Relaxed surfaces of AgIn2AsTe2 (Cc)

Miller indices refer to the conventional cell with roughly a = 7.7 Å, b = 13.4 Å, c = 7.7 Å, beta = 109.5°. A slab's termination, or an adsorbate's site, needn't be the most stable one. Unless it was free, the lattice is the bulk crystal's, which may come from another functional.

A (101) slab (10 Ag, 10 As, 20 In and 20 Te atoms), relaxed in r2SCAN+rVV10 with the first 12 atoms held:
60
Lattice="12.5069 0 0 0 13.4589 0 0 0 23.6205" pbc="T T F"
Ag 0.01 7.844 11.713
Ag 6.263 12.344 11.713
Te 4.637 1.13 11.8
In 12.291 3.185 11.799
In 6.038 3.544 11.799
Te 10.891 5.599 11.8
Te 4.664 10.05 11.822
Te 10.918 10.138 11.822
As 10.827 1.051 11.872
As 4.573 5.678 11.872
In 6.29 7.653 11.908
In 0.037 12.535 11.908
As 4.58 0.973 6.795
As 10.834 5.756 6.795
Te 10.751 1.26 7.222
Te 4.498 5.47 7.222
Te 10.835 10.018 7.171
Te 4.582 10.17 7.171
In 5.668 2.999 7.844
In 11.921 3.73 7.844
In 12.182 7.634 7.902
Ag 5.741 7.821 7.949
Ag 11.995 12.368 7.949
In 5.928 12.554 7.902
Ag 3.598 1.098 9.191
Ag 9.851 5.632 9.191
In 2.994 10.002 9.453
In 9.247 10.186 9.453
In 9.389 0.947 9.649
Te 1.597 3.315 9.593
Te 7.85 3.415 9.593
In 3.136 5.782 9.649
Te 7.91 7.723 9.59
Te 1.657 12.466 9.59
As 1.538 7.851 9.673
As 7.792 12.338 9.673
Te 7.793 3.279 14.047
Te 1.539 3.45 14.047
Te 1.714 7.707 13.98
Te 7.967 12.482 13.98
In 2.976 0.96 14.127
In 9.23 5.77 14.127
As 7.621 7.825 14.135
In 9.153 9.931 14.083
In 2.899 10.257 14.083
As 1.368 12.364 14.135
Ag 9.976 1.106 14.307
Ag 3.723 5.623 14.307
In 12.001 7.66 15.584
In 5.747 12.528 15.584
Ag 5.645 7.69 15.735
Ag 11.898 12.498 15.735
In 5.54 3.336 15.753
In 11.794 3.393 15.753
As 4.359 1.101 16.382
As 10.612 5.628 16.382
Te 10.769 10.013 16.381
Te 4.515 10.175 16.381
Te 10.748 1.194 16.928
Te 4.494 5.536 16.928

A (010) slab (4 Ag, 4 As, 8 In and 8 Te atoms), relaxed in r2SCAN+rVV10:
24
Lattice="7.6624 0 0 2.4456 7.3655 0 0 0 26.0108" pbc="T T F"
As 5.162 6.491 7.001
Te 7.548 2.779 7.301
In 0.511 0.115 7.802
Ag 5.158 4.16 7.965
In 6.062 7.13 9.338
Te 3.705 2.656 9.736
Te 8.804 6.386 9.684
In 8.639 3.525 9.763
Te 5.007 6.41 11.846
Ag 7.676 0.095 11.941
As 7.504 2.644 11.923
In 5.073 3.609 12.103
In 1.242 3.609 13.908
Ag 3.845 0.095 14.07
As 3.673 2.644 14.088
Te 8.838 6.41 14.165
In 4.808 3.525 16.247
Te 7.536 2.656 16.275
Te 4.973 6.386 16.327
In 9.893 7.13 16.672
Ag 8.989 4.16 18.045
In 4.343 0.115 18.208
Te 3.717 2.779 18.71
As 8.993 6.491 19.01

A (101) slab (10 Ag, 10 As, 20 In and 20 Te atoms), relaxed in r2SCAN+rVV10 with the first 24 atoms held:
60
Lattice="12.5069 0 0 0 13.4589 0 0 0 25.6813" pbc="T T F"
Ag 3.167 1.115 11.713
Ag 9.42 5.615 11.713
Te 7.821 3.321 11.822
Te 1.568 3.408 11.822
Te 7.795 7.86 11.8
In 2.941 9.915 11.799
In 9.195 10.273 11.799
Te 1.541 12.329 11.8
In 9.448 0.924 11.908
In 3.194 5.805 11.908
As 1.477 7.781 11.872
As 7.73 12.408 11.872
Ag 0.01 7.844 13.969
Ag 6.263 12.344 13.969
Te 4.637 1.13 14.056
As 10.827 1.051 14.129
In 12.291 3.185 14.056
In 6.038 3.544 14.056
Te 10.891 5.599 14.056
As 4.573 5.678 14.129
Te 4.664 10.05 14.078
Te 10.918 10.138 14.078
In 6.29 7.653 14.164
In 0.037 12.535 14.164
As 1.458 12.513 6.843
As 7.678 7.671 6.917
Te 1.689 3.42 7.306
Te 7.734 3.436 7.254
Te 1.596 7.901 7.26
Te 7.659 12.197 7.252
In 2.479 10.43 7.821
In 8.786 9.714 7.888
In 2.758 0.95 7.957
Ag 8.883 1.082 8.012
In 9.065 5.815 8.004
Ag 6.525 7.708 9.246
Ag 0.371 12.318 9.181
In 12.441 3.482 9.381
In 6.044 3.359 9.476
Te 4.558 5.699 9.461
Te 11.078 1.02 9.626
In 0.159 7.647 9.577
Te 4.724 10.076 9.607
Te 11.006 10.09 9.622
As 4.692 1.129 9.683
As 10.995 5.625 9.714
In 6.263 12.521 9.652
Ag 2.572 5.747 15.688
In 2.525 1.107 15.809
In 8.812 5.662 15.824
In 2.38 10.043 15.778
Ag 9.066 0.99 15.955
In 8.894 9.943 16.005
Te 7.55 3.285 16.466
Te 1.236 3.416 16.497
As 7.502 7.807 16.527
As 1.29 12.359 16.516
Te 1.126 7.849 16.644
Ag 11.206 12.554 16.922
Te 8.558 12.205 17.49

A (110) slab (4 Ag, 4 As, 8 In and 8 Te atoms), relaxed in r2SCAN+rVV10 with the first 8 atoms held:
24
Lattice="7.6624 0 0 1.2228 7.6712 0 0 0 26.4135" pbc="T T F"
Te 7.652 4.248 11.484
Ag 1.217 6.754 11.682
Te 3.786 6.247 12.576
Ag 3.825 1.039 12.752
Te 6.394 0.559 13.661
In 7.526 3.073 14.096
Te 2.598 2.557 14.757
In 3.963 5.086 15.128
Te 1.039 4.15 7.07
Te 5.04 5.972 8.173
In 2.234 6.292 8.229
In 4.999 0.672 9.153
In 1.274 2.729 9.434
As 7.552 0.497 9.506
As 3.619 2.316 10.526
In 4.954 4.553 10.731
As 6.398 4.528 15.912
In 7.708 6.812 16.134
As 2.568 6.524 16.768
In 2.596 1.096 17.363
Ag 6.896 2.821 17.75
Te 5.231 0.622 18.128
Ag 2.076 4.626 18.264
Te 1.35 2.404 19.434

A (33-1) slab (10 Ag, 10 As, 20 In and 20 Te atoms), relaxed in r2SCAN+rVV10 with the first 12 atoms held:
60
Lattice="7.7681 0 0 0.2584 21.8207 0 0 0 23.6789" pbc="T T F"
In 7.686 7.435 11.681
Ag 2.371 14.534 11.708
Ag 7.604 18.171 11.701
Te 4.834 2.785 11.805
As 7.66 10.047 11.838
In 5.195 10.839 11.819
Te 5.039 13.694 11.761
Te 2.467 17.298 11.787
Te 7.674 20.935 11.796
In 2.122 3.802 11.879
As 2.317 6.412 11.908
In 5.014 21.753 11.998
As 5.131 2.741 6.864
As 7.836 20.922 6.882
Te 7.84 10.119 7.015
Te 4.977 13.752 7.163
Te 2.588 6.346 7.266
Te 2.383 17.357 7.337
In 5.48 0.354 7.715
In 3.013 3.642 7.925
Ag 0.192 7.554 7.926
Ag 5.484 11.115 7.856
In 7.648 18.695 8.037
In 2.573 14.67 8.148
Ag 5.943 3.406 9.234
Ag 0.837 21.652 9.241
In 6.451 14.661 9.369
In 0.85 10.879 9.512
Te 3.752 21.039 9.519
Te 0.971 2.66 9.55
Te 6.239 6.241 9.593
Te 3.639 10.041 9.585
In 3.935 18.227 9.572
In 3.592 7.154 9.736
As 6.333 17.253 9.704
As 0.997 13.539 9.776
In 1.083 0.275 13.984
Te 6.135 6.472 13.95
Te 3.629 9.884 13.993
Te 1.114 13.486 13.983
Te 6.272 17.36 14.015
As 1.116 2.893 14.117
In 3.592 18.495 14.1
In 6.362 3.544 14.188
Ag 0.884 10.637 14.152
In 6.303 14.536 14.198
As 3.776 21.084 14.177
Ag 3.205 6.923 14.252
In 2.832 14.962 15.542
Ag 5.182 0.463 15.688
Ag 2.704 4.173 15.662
In 0.162 7.567 15.747
In 5.2 11.354 15.682
In 0.422 18.504 15.693
As 5.057 13.853 16.399
As 2.664 17.421 16.356
Te 7.848 21.12 16.376
Te 5.053 3.035 16.524
Te 7.515 10.186 16.663
Te 2.415 6.631 16.855

A (22-1) slab (8 Ag, 8 As, 16 In and 16 Te atoms), relaxed in r2SCAN+rVV10 with the first 18 atoms held:
48
Lattice="7.7681 0 0 1.4645 14.7642 0 0 0 27.279" pbc="T T F"
In 4.755 0.217 11.217
Ag 8.81 11.395 11.467
Te 3.673 10.546 11.684
Ag 3.577 7.802 12.026
Te 6.245 6.98 12.206
In 6.401 4.167 12.696
As 1.098 3.387 12.835
In 1.124 0.781 13.077
As 4.987 14.568 13.456
In 4.793 11.984 13.823
Te 7.505 10.968 13.904
Te 2.318 7.338 14.453
In 7.426 8.178 14.528
Ag 2.249 4.591 14.779
Te 4.879 3.742 14.996
Ag 4.783 0.998 15.337
Te 7.452 0.176 15.517
In 1.304 12.127 16.007
Te 3.682 9.986 7.42
Te 6.212 6.333 7.772
Te 1.182 2.549 8.103
In 1.57 12.113 8.129
In 3.827 7.47 8.578
Ag 6.679 3.829 8.789
Te 5.301 13.891 8.807
Ag 2.637 14.67 8.947
As 7.734 10.282 9.444
In 5.318 11.159 9.426
In 7.729 7.714 9.705
As 2.199 6.495 10.281
In 1.995 3.842 10.365
Te 4.802 3.024 10.657
Te 8.884 14.141 11.224
As 3.801 11.312 16.196
In 3.664 8.723 16.478
As 6.119 7.758 16.739
In 6.031 5.168 17.103
Te 0.918 3.993 17.213
Te 3.319 0.271 17.666
Ag 5.574 12.371 17.664
In 0.731 1.196 17.891
Ag 8.046 8.275 18.166
In 2.865 5.292 18.719
Te 8.033 12.442 18.752
In 5.161 1.793 18.952
Te 2.706 8.041 19.139
As 5.132 4.347 19.495
As 7.024 0.106 19.777
